Relaxed crystal structures

RbBC4N4 (I41/a), relaxed in r2SCAN:
{"group": "I4_1/a", "origin": 2, "cell": {"a": 7.121, "c": 14.614}, "sites": [["Rb", "4a", 0, 0.25, 0.125], ["B", "4b", 0, 0.25, 0.625], ["C", "16f", 0.1096, 0.1026, 0.6863], ["N", "16f", 0.191, 0.4932, 0.2711]]}

RhBC4N4 (I-4m2), relaxed in r2SCAN:
{"group": "I-4m2", "cell": {"a": 8.731, "c": 4.661}, "sites": [["Rh", "2a", 0, 0, 0], ["B", "2c", 0, 0.5, 0.25], ["C", "8i", 0.2227, 0, 0.9684], ["N", "8i", 0.3544, 0, 0.9268]]}

RhBC2N2 (P-4m2), relaxed in r2SCAN:
{"group": "P-4m2", "cell": {"a": 2.69, "c": 7.211}, "sites": [["B", "1a", 0, 0, 0], ["Rh", "1d", 0, 0, 0.5], ["N", "2g", 0, 0.5, 0.1167], ["C", "2g", 0, 0.5, 0.2941]]}

RhBC3N3 (Imma), no spin, relaxed in r2SCAN:
{"group": "Imma", "cell": {"a": 2.829, "b": 8.719, "c": 14.431}, "sites": [["Rh", "4e", 0, 0.25, 0.158], ["B", "4e", 0, 0.25, 0.9173], ["C", "4e", 0, 0.25, 0.4363], ["C", "8h", 0, 0.0258, 0.1546], ["N", "4e", 0, 0.25, 0.5248], ["N", "8h", 0, 0.1053, 0.8615]]}

NiBC3N3 (Imma), relaxed in r2SCAN:
{"group": "Imma", "cell": {"a": 2.799, "b": 8.483, "c": 14.533}, "sites": [["Ni", "4e", 0, 0.25, 0.1479], ["B", "4e", 0, 0.25, 0.915], ["C", "4e", 0, 0.25, 0.4388], ["N", "4e", 0, 0.25, 0.5262], ["C", "8h", 0, 0.0329, 0.1576], ["N", "8h", 0, 0.8985, 0.1399]]}

RhBC4N4 (Amm2), relaxed in r2SCAN:
{"group": "Amm2", "cell": {"a": 2.92, "b": 8.661, "c": 9.515}, "sites": [["B", "2a", 0, 0, 0], ["N", "2b", 0.5, 0, 0.0864], ["C", "2b", 0.5, 0, 0.2209], ["Rh", "2a", 0, 0, 0.3582], ["C", "2b", 0.5, 0, 0.5396], ["N", "2b", 0.5, 0, 0.6615], ["C", "4d", 0, 0.2276, 0.3779], ["N", "4d", 0, 0.3543, 0.416]]}

RhBC3N3 (C2/m), no spin, relaxed in r2SCAN:
{"group": "C2/m", "cell": {"a": 7.214, "b": 8.831, "c": 6.233, "beta": 104.82}, "sites": [["Rh", "4i", 0.0484, 0, 0.2626], ["B", "4i", 0.5431, 0, 0.1831], ["C", "4i", 0.1724, 0, 0.0079], ["N", "4i", 0.346, 0, 0.0022], ["C", "8j", 0.0582, 0.2203, 0.2955], ["N", "8j", 0.069, 0.3531, 0.3034]]}

IrBC4N4 (C2/m), no spin, relaxed in r2SCAN:
{"group": "C2/m", "cell": {"a": 11.077, "b": 8.672, "c": 6.012, "beta": 104.29}, "sites": [["Ir", "4i", 0.0053, 0, 0.7433], ["B", "4i", 0.3746, 0, 0.1874], ["C", "4i", 0.1865, 0, 0.8493], ["N", "4i", 0.2935, 0, 0.9392], ["C", "4i", 0.176, 0, 0.325], ["N", "4i", 0.2842, 0, 0.3439], ["C", "8j", 0.0214, 0.2249, 0.7553], ["N", "8j", 0.0487, 0.3548, 0.7725]]}

CoBC4N4 (C2/c), relaxed in r2SCAN:
{"group": "C2/c", "cell": {"a": 8.292, "b": 11.146, "c": 5.734, "beta": 102.25}, "sites": [["Co", "4a", 0, 0, 0], ["B", "4e", 0, 0.6529, 0.25], ["C", "8f", 0.9633, 0.1599, 0.9779], ["N", "8f", 0.9603, 0.264, 0.9448], ["C", "8f", 0.2161, 0.0421, 0.0908], ["N", "8f", 0.3504, 0.0781, 0.1492]]}

CoBC4N4 (C2/c), relaxed in PBEsol:
{"group": "C2/c", "cell": {"a": 8.269, "b": 11.213, "c": 5.67, "beta": 102.38}, "sites": [["Co", "4a", 0, 0, 0], ["B", "4e", 0, 0.6549, 0.25], ["C", "8f", 0.9644, 0.158, 0.979], ["N", "8f", 0.9618, 0.2622, 0.9467], ["C", "8f", 0.2147, 0.043, 0.0915], ["N", "8f", 0.3496, 0.0805, 0.1503]]}

IrBC3N3 (C2/m), no spin, relaxed in r2SCAN:
{"group": "C2/m", "cell": {"a": 6.405, "b": 8.646, "c": 7.755, "beta": 93.03}, "sites": [["Ir", "4i", 0.0828, 0, 0.1693], ["B", "4i", 0.2419, 0, 0.751], ["C", "4i", 0.1947, 0, 0.4087], ["N", "4i", 0.2397, 0, 0.5566], ["C", "8j", 0.1082, 0.2243, 0.1697], ["N", "8j", 0.1511, 0.3556, 0.1823]]}

CoBC4N4 (P42/mmc), relaxed in r2SCAN:
{"group": "P4_2/mmc", "cell": {"a": 6.767, "c": 11.707}, "sites": [["Co", "2c", 0, 0.5, 0], ["B", "2e", 0, 0, 0.25], ["C", "8o", 0, 0.3088, 0.1077], ["N", "8o", 0, 0.1815, 0.1748]]}

CoBC4N4 (P42/mcm), relaxed in r2SCAN:
{"group": "P4_2/mcm", "cell": {"a": 4.833, "c": 11.574}, "sites": [["Co", "2a", 0, 0, 0], ["B", "2d", 0.5, 0.5, 0.25], ["C", "8o", 0.1913, 0.1913, 0.108], ["N", "8o", 0.3201, 0.3201, 0.174]]}
